Relaxed surfaces of ZrHf5N6 (C2/m)

Miller indices refer to the conventional cell with roughly a = 5.6 Å, b = 9.6 Å, c = 5.6 Å, beta = 109.5°. A slab's termination, or an adsorbate's site, needn't be the most stable one. Unless it was free, the lattice is the bulk crystal's, which may come from another functional.

A (10-1) slab with H added as an adsorbate (1 H, 20 Hf, 24 N and 4 Zr atoms), relaxed in r2SCAN with the first 24 atoms held:
49
Lattice="6.4149 0 0 0 9.6216 0 0 0 21.8745" pbc="T T F"
N 3.209 0 6.167
N 0.003 0 6.283
N 3.238 3.18 6.251
N 6.387 3.178 6.257
N 3.238 6.441 6.251
N 6.387 6.444 6.257
Hf 1.623 1.594 6.401
Hf 4.796 1.602 6.4
Zr 1.613 4.811 6.385
Hf 4.807 4.811 6.358
Hf 1.623 8.028 6.401
Hf 4.796 8.02 6.4
N 4.8 4.811 8.441
N 1.565 1.643 8.514
N 4.85 1.627 8.509
N 1.565 7.978 8.514
N 4.85 7.995 8.509
Hf 0.011 0 8.618
Zr 3.196 0 8.561
Hf 0.007 3.228 8.591
Hf 3.204 3.208 8.589
N 1.621 4.811 8.552
Hf 0.007 6.393 8.591
Hf 3.204 6.414 8.589
N 6.394 0 10.835
Hf 1.612 1.559 10.791
Hf 4.789 1.575 10.782
Hf 1.575 4.811 10.751
Zr 4.827 4.811 10.8
Hf 4.789 8.047 10.782
Hf 1.612 8.063 10.79
N 3.215 0 10.924
N 0.03 3.141 10.855
N 3.164 3.185 10.861
N 3.164 6.437 10.86
N 0.03 6.481 10.856
Zr 6.4 0.003 13.003
Hf 3.215 3.208 12.972
Hf 6.39 3.225 12.958
Hf 3.215 6.417 12.971
Hf 6.39 6.402 12.958
N 1.618 1.645 13.078
N 4.783 1.644 13.075
N 1.601 4.813 13.082
N 1.619 7.983 13.08
N 4.782 7.984 13.076
Hf 3.2 0.002 13.244
N 4.796 4.813 13.201
H 3.217 0.008 15.146

A (10-1) slab with H added as an adsorbate (1 H, 20 Hf, 24 N and 4 Zr atoms), relaxed in r2SCAN with the first 24 atoms held:
49
Lattice="6.4149 0 0 0 9.6216 0 0 0 21.8745" pbc="T T F"
N 3.209 0 6.167
N 0.003 0 6.283
N 3.238 3.18 6.251
N 6.387 3.178 6.257
N 3.238 6.441 6.251
N 6.387 6.444 6.257
Hf 1.623 1.594 6.401
Hf 4.796 1.602 6.4
Zr 1.613 4.811 6.385
Hf 4.807 4.811 6.358
Hf 1.623 8.028 6.401
Hf 4.796 8.02 6.4
N 4.8 4.811 8.441
N 1.565 1.643 8.514
N 4.85 1.627 8.509
N 1.565 7.978 8.514
N 4.85 7.995 8.509
Hf 0.011 0 8.618
Zr 3.196 0 8.561
Hf 0.007 3.228 8.591
Hf 3.204 3.208 8.589
N 1.621 4.811 8.552
Hf 0.007 6.393 8.591
Hf 3.204 6.414 8.589
Hf 1.59 1.569 10.779
Hf 4.828 1.591 10.772
Hf 1.583 4.811 10.756
Zr 4.834 4.811 10.821
Hf 4.828 8.03 10.772
Hf 1.59 8.053 10.779
N 3.225 0 10.942
N 6.399 0 10.856
N 0.041 3.151 10.86
N 3.17 3.176 10.857
N 3.17 6.446 10.857
N 0.041 6.471 10.86
Hf 3.214 0 13.03
Hf 3.227 3.217 12.96
Hf 6.396 3.221 12.978
Hf 3.227 6.405 12.96
Hf 6.396 6.401 12.978
N 1.64 1.636 13.075
N 4.78 1.633 13.075
N 1.606 4.811 13.088
N 1.64 7.986 13.075
N 4.78 7.989 13.075
Zr 6.414 0 13.204
N 4.813 4.811 13.222
H 6.398 0 15.145

A (10-1) slab with N added as an adsorbate (20 Hf, 25 N and 4 Zr atoms), relaxed in r2SCAN with the first 24 atoms held:
49
Lattice="6.4149 0 0 0 9.6216 0 0 0 21.8745" pbc="T T F"
N 3.209 0 6.167
N 0.003 0 6.283
N 3.238 3.18 6.251
N 6.387 3.178 6.257
N 3.238 6.441 6.251
N 6.387 6.444 6.257
Hf 1.623 1.594 6.401
Hf 4.796 1.602 6.4
Zr 1.613 4.811 6.385
Hf 4.807 4.811 6.358
Hf 1.623 8.028 6.401
Hf 4.796 8.02 6.4
N 4.8 4.811 8.441
N 1.565 1.643 8.514
N 4.85 1.627 8.509
N 1.565 7.978 8.514
N 4.85 7.995 8.509
Hf 0.011 0 8.618
Zr 3.196 0 8.561
Hf 0.007 3.228 8.591
Hf 3.204 3.208 8.589
N 1.621 4.811 8.552
Hf 0.007 6.393 8.591
Hf 3.204 6.414 8.589
Hf 1.591 4.811 10.72
Hf 1.606 1.528 10.804
Hf 4.808 1.541 10.766
Zr 4.827 4.811 10.754
Hf 1.606 8.093 10.804
Hf 4.808 8.08 10.766
N 6.414 0 10.935
N 0.042 3.155 10.865
N 3.169 3.179 10.865
N 3.169 6.443 10.865
N 0.042 6.467 10.865
N 3.21 0 10.985
N 4.799 1.79 12.905
N 4.799 7.831 12.905
Hf 3.215 3.225 12.952
Hf 6.409 3.224 12.954
Hf 3.215 6.396 12.952
Hf 6.409 6.397 12.954
N 1.607 4.811 13.056
N 1.626 1.669 13.165
N 4.817 4.811 13.158
N 1.626 7.953 13.165
Hf 3.32 0 13.376
Zr 6.244 0 13.449
N 4.767 0 14.754

A (10-1) slab with N added as an adsorbate (20 Hf, 25 N and 4 Zr atoms), relaxed in r2SCAN with the first 24 atoms held:
49
Lattice="6.4149 0 0 0 9.6216 0 0 0 21.8745" pbc="T T F"
N 3.209 0 6.167
N 0.003 0 6.283
N 3.238 3.18 6.251
N 6.387 3.178 6.257
N 3.238 6.441 6.251
N 6.387 6.444 6.257
Hf 1.623 1.594 6.401
Hf 4.796 1.602 6.4
Zr 1.613 4.811 6.385
Hf 4.807 4.811 6.358
Hf 1.623 8.028 6.401
Hf 4.796 8.02 6.4
N 4.8 4.811 8.441
N 1.565 1.643 8.514
N 4.85 1.627 8.509
N 1.565 7.978 8.514
N 4.85 7.995 8.509
Hf 0.011 0 8.618
Zr 3.196 0 8.561
Hf 0.007 3.228 8.591
Hf 3.204 3.208 8.589
N 1.621 4.811 8.552
Hf 0.007 6.393 8.591
Hf 3.204 6.414 8.589
Hf 1.629 1.56 10.791
Hf 4.784 1.58 10.781
Hf 1.633 4.84 10.767
Zr 4.796 4.824 10.775
N 0.03 6.449 10.845
Hf 1.654 8.037 10.765
Hf 4.756 8.024 10.757
N 6.4 9.613 10.838
N 0.036 3.171 10.898
N 3.169 3.189 10.904
N 3.183 6.433 10.901
N 3.217 0.007 10.968
Hf 6.405 6.405 12.933
N 1.481 7.988 12.895
N 4.921 7.977 12.882
Zr 6.411 0.014 12.965
Hf 3.216 3.217 13.008
Hf 6.403 3.209 12.982
N 1.619 1.635 13.146
N 4.793 1.633 13.135
N 1.598 4.82 13.108
N 4.814 4.826 13.187
Hf 3.216 6.596 13.424
Hf 3.203 9.485 13.397
N 3.21 8.052 14.772

A (10-1) slab (20 Hf, 24 N and 4 Zr atoms), relaxed in r2SCAN with the first 24 atoms held:
48
Lattice="6.4149 0 0 0 9.6216 0 0 0 21.8745" pbc="T T F"
N 3.209 0 6.167
N 0.003 0 6.283
N 3.238 3.18 6.251
N 6.387 3.178 6.257
N 3.238 6.441 6.251
N 6.387 6.444 6.257
Hf 1.623 1.594 6.401
Hf 4.796 1.602 6.4
Zr 1.613 4.811 6.385
Hf 4.807 4.811 6.358
Hf 1.623 8.028 6.401
Hf 4.796 8.02 6.4
N 4.8 4.811 8.441
N 1.565 1.643 8.514
N 4.85 1.627 8.509
N 1.565 7.978 8.514
N 4.85 7.995 8.509
Hf 0.011 0 8.618
Zr 3.196 0 8.561
Hf 0.007 3.228 8.591
Hf 3.204 3.208 8.589
N 1.621 4.811 8.552
Hf 0.007 6.393 8.591
Hf 3.204 6.414 8.589
N 6.4 0 10.816
Hf 1.598 1.583 10.781
Hf 4.817 1.605 10.784
N 0.04 3.163 10.85
Hf 1.588 4.811 10.758
Zr 4.829 4.811 10.812
N 0.04 6.459 10.85
Hf 1.598 8.039 10.781
Hf 4.817 8.017 10.784
N 3.221 0 10.93
N 3.17 3.185 10.861
N 3.17 6.437 10.861
Hf 3.211 0 13.016
Zr 6.405 0 12.987
Hf 3.225 3.206 12.973
Hf 6.397 3.214 12.967
Hf 3.225 6.415 12.973
Hf 6.397 6.408 12.967
N 1.632 1.637 13.11
N 4.78 1.635 13.119
N 1.604 4.811 13.084
N 1.632 7.984 13.11
N 4.78 7.987 13.119
N 4.811 4.811 13.207

A (131) slab with H added as an adsorbate (1 H, 20 Hf, 24 N and 4 Zr atoms), relaxed in r2SCAN with the first 24 atoms held:
49
Lattice="7.1716 0 0 2.8678 8.6056 0 0 0 21.8782" pbc="T T F"
N 2.866 1.432 6.197
N 7.129 7.183 6.247
N 7.176 0.039 6.261
N 5.737 2.868 6.281
N 1.42 4.262 6.251
N 4.341 5.723 6.263
Hf 5.005 0.704 6.403
Hf 0.728 2.148 6.403
Hf 3.569 3.58 6.401
Hf 6.465 5.03 6.372
Zr 9.314 6.449 6.391
Hf 5.021 7.895 6.397
N 6.453 5.016 8.443
N 5.066 0.703 8.504
N 7.842 2.165 8.502
N 3.591 3.626 8.496
N 5.007 7.849 8.5
Zr 2.874 1.437 8.59
Hf 5.716 2.866 8.621
Hf 1.438 4.305 8.596
Hf 4.295 5.735 8.605
N 2.154 6.455 8.554
Hf 7.176 7.176 8.591
Hf 2.876 8.598 8.605
N 7.159 0.005 10.85
Hf 4.992 0.733 10.771
Hf 0.748 2.136 10.772
Hf 3.594 3.555 10.754
Zr 6.443 5.013 10.78
Hf 9.32 6.459 10.756
Hf 5.025 7.915 10.77
N 2.868 1.435 10.931
N 5.747 2.82 10.892
N 1.478 4.286 10.883
N 4.257 5.756 10.879
N 7.184 7.21 10.891
Hf 5.751 2.877 12.974
Hf 8.597 4.305 12.972
Hf 4.324 5.739 12.96
Hf 7.167 7.161 12.98
Zr 2.882 8.601 12.987
N 5 0.726 13.073
N 7.896 2.182 13.072
N 3.59 3.594 13.061
N 2.151 6.417 13.109
N 5.059 7.872 13.082
Hf 2.869 1.425 13.227
N 6.457 5.017 13.182
H 2.843 1.441 15.136

A (131) slab with H added as an adsorbate (1 H, 20 Hf, 24 N and 4 Zr atoms), relaxed in r2SCAN with the first 24 atoms held:
49
Lattice="7.1716 0 0 2.8678 8.6056 0 0 0 21.8782" pbc="T T F"
N 2.866 1.432 6.197
N 7.129 7.183 6.247
N 7.176 0.039 6.261
N 5.737 2.868 6.281
N 1.42 4.262 6.251
N 4.341 5.723 6.263
Hf 5.005 0.704 6.403
Hf 0.728 2.148 6.403
Hf 3.569 3.58 6.401
Hf 6.465 5.03 6.372
Zr 9.314 6.449 6.391
Hf 5.021 7.895 6.397
N 6.453 5.016 8.443
N 5.066 0.703 8.504
N 7.842 2.165 8.502
N 3.591 3.626 8.496
N 5.007 7.849 8.5
Zr 2.874 1.437 8.59
Hf 5.716 2.866 8.621
Hf 1.438 4.305 8.596
Hf 4.295 5.735 8.605
N 2.154 6.455 8.554
Hf 7.176 7.176 8.591
Hf 2.876 8.598 8.605
Hf 3.609 3.585 10.745
Hf 5.045 0.71 10.765
Hf 7.879 2.131 10.76
Zr 6.454 5.013 10.792
Hf 9.32 6.479 10.758
Hf 5.002 7.89 10.76
N 0.002 -0.001 10.866
N 2.869 1.431 10.947
N 5.74 2.817 10.886
N 1.488 4.284 10.876
N 4.252 5.762 10.882
N 7.177 7.214 10.895
Hf 2.867 1.432 13.004
Hf 5.757 2.882 12.975
Hf 8.589 4.308 12.958
Hf 4.328 5.732 12.973
Hf 7.169 7.153 12.981
N 4.982 0.729 13.072
N 0.736 2.178 13.07
N 3.583 3.582 13.104
N 2.152 6.416 13.06
N 5.059 7.881 13.076
Zr 0.002 0.001 13.209
N 6.462 5.021 13.204
H 10.035 8.602 15.15

A (131) slab with N added as an adsorbate (20 Hf, 25 N and 4 Zr atoms), relaxed in r2SCAN with the first 24 atoms held:
49
Lattice="7.1716 0 0 2.8678 8.6056 0 0 0 21.8782" pbc="T T F"
N 2.866 1.432 6.197
N 7.129 7.183 6.247
N 7.176 0.039 6.261
N 5.737 2.868 6.281
N 1.42 4.262 6.251
N 4.341 5.723 6.263
Hf 5.005 0.704 6.403
Hf 0.728 2.148 6.403
Hf 3.569 3.58 6.401
Hf 6.465 5.03 6.372
Zr 9.314 6.449 6.391
Hf 5.021 7.895 6.397
N 6.453 5.016 8.443
N 5.066 0.703 8.504
N 7.842 2.165 8.502
N 3.591 3.626 8.496
N 5.007 7.849 8.5
Zr 2.874 1.437 8.59
Hf 5.716 2.866 8.621
Hf 1.438 4.305 8.596
Hf 4.295 5.735 8.605
N 2.154 6.455 8.554
Hf 7.176 7.176 8.591
Hf 2.876 8.598 8.605
Hf 5.008 0.723 10.804
Hf 0.735 2.089 10.765
Hf 3.562 3.528 10.752
Zr 6.44 5.013 10.753
Hf 2.186 6.514 10.759
Hf 5.017 7.941 10.761
N 7.158 0.005 10.922
N 5.727 2.826 10.895
N 1.463 4.301 10.879
N 4.263 5.747 10.88
N 7.201 7.197 10.902
N 2.874 1.433 10.997
N 7.809 2.305 12.898
N 5.125 7.737 12.897
Hf 5.712 2.882 12.973
Hf 8.596 4.313 12.955
Hf 4.319 5.717 12.954
Hf 7.202 7.163 12.983
N 4.986 0.724 13.148
N 3.546 3.578 13.123
N 2.179 6.431 13.109
N 6.46 5.021 13.159
Hf 2.751 1.379 13.358
Zr 0.163 0.077 13.453
N 1.463 0.723 14.766

A (131) slab with N added as an adsorbate (20 Hf, 25 N and 4 Zr atoms), relaxed in r2SCAN with the first 24 atoms held:
49
Lattice="7.1716 0 0 2.8678 8.6056 0 0 0 21.8782" pbc="T T F"
N 2.866 1.432 6.197
N 7.129 7.183 6.247
N 7.176 0.039 6.261
N 5.737 2.868 6.281
N 1.42 4.262 6.251
N 4.341 5.723 6.263
Hf 5.005 0.704 6.403
Hf 0.728 2.148 6.403
Hf 3.569 3.58 6.401
Hf 6.465 5.03 6.372
Zr 9.314 6.449 6.391
Hf 5.021 7.895 6.397
N 6.453 5.016 8.443
N 5.066 0.703 8.504
N 7.842 2.165 8.502
N 3.591 3.626 8.496
N 5.007 7.849 8.5
Zr 2.874 1.437 8.59
Hf 5.716 2.866 8.621
Hf 1.438 4.305 8.596
Hf 4.295 5.735 8.605
N 2.154 6.455 8.554
Hf 7.176 7.176 8.591
Hf 2.876 8.598 8.605
Hf 4.96 0.715 10.763
Hf 0.764 2.137 10.777
Hf 3.599 3.538 10.761
Zr 6.449 5.054 10.767
Hf 9.268 6.48 10.778
Hf 5.084 7.899 10.752
N 0.004 0.001 10.851
N 5.761 2.832 10.886
N 1.479 4.298 10.915
N 4.237 5.752 10.885
N 7.186 7.203 10.941
N 2.862 1.437 10.986
N 5.144 0.799 12.894
N 4.912 7.803 12.88
Zr 0.005 0.011 12.977
Hf 5.758 2.892 12.959
Hf 8.597 4.307 13.005
Hf 4.312 5.718 12.961
N 0.734 2.171 13.129
N 3.593 3.577 13.128
N 2.146 6.435 13.118
N 6.45 5.047 13.189
Hf 2.948 1.313 13.381
Hf 7.087 7.307 13.393
N 3.583 0.008 14.744

A (131) slab (20 Hf, 24 N and 4 Zr atoms), relaxed in r2SCAN with the first 24 atoms held:
48
Lattice="7.1716 0 0 2.8678 8.6056 0 0 0 21.8782" pbc="T T F"
N 2.866 1.432 6.197
N 7.129 7.183 6.247
N 7.176 0.039 6.261
N 5.737 2.868 6.281
N 1.42 4.262 6.251
N 4.341 5.723 6.263
Hf 5.005 0.704 6.403
Hf 0.728 2.148 6.403
Hf 3.569 3.58 6.401
Hf 6.465 5.03 6.372
Zr 9.314 6.449 6.391
Hf 5.021 7.895 6.397
N 6.453 5.016 8.443
N 5.066 0.703 8.504
N 7.842 2.165 8.502
N 3.591 3.626 8.496
N 5.007 7.849 8.5
Zr 2.874 1.437 8.59
Hf 5.716 2.866 8.621
Hf 1.438 4.305 8.596
Hf 4.295 5.735 8.605
N 2.154 6.455 8.554
Hf 7.176 7.176 8.591
Hf 2.876 8.598 8.605
Hf 3.608 3.59 10.748
N 7.167 0 10.822
Hf 5.03 0.72 10.761
Hf 7.886 2.152 10.77
Zr 6.451 5.017 10.777
Hf 9.312 6.46 10.759
Hf 5.009 7.886 10.777
N 2.87 1.439 10.934
N 5.734 2.829 10.879
N 1.482 4.29 10.877
N 4.257 5.754 10.874
N 7.181 7.21 10.883
Zr 0.011 0.007 12.974
Hf 2.859 1.427 12.997
Hf 5.756 2.871 12.967
Hf 8.593 4.306 12.966
Hf 4.32 5.75 12.965
Hf 7.17 7.171 12.973
N 4.982 0.734 13.114
N 0.733 2.191 13.126
N 3.588 3.589 13.094
N 2.146 6.418 13.106
N 5.063 7.877 13.128
N 6.457 5.024 13.174
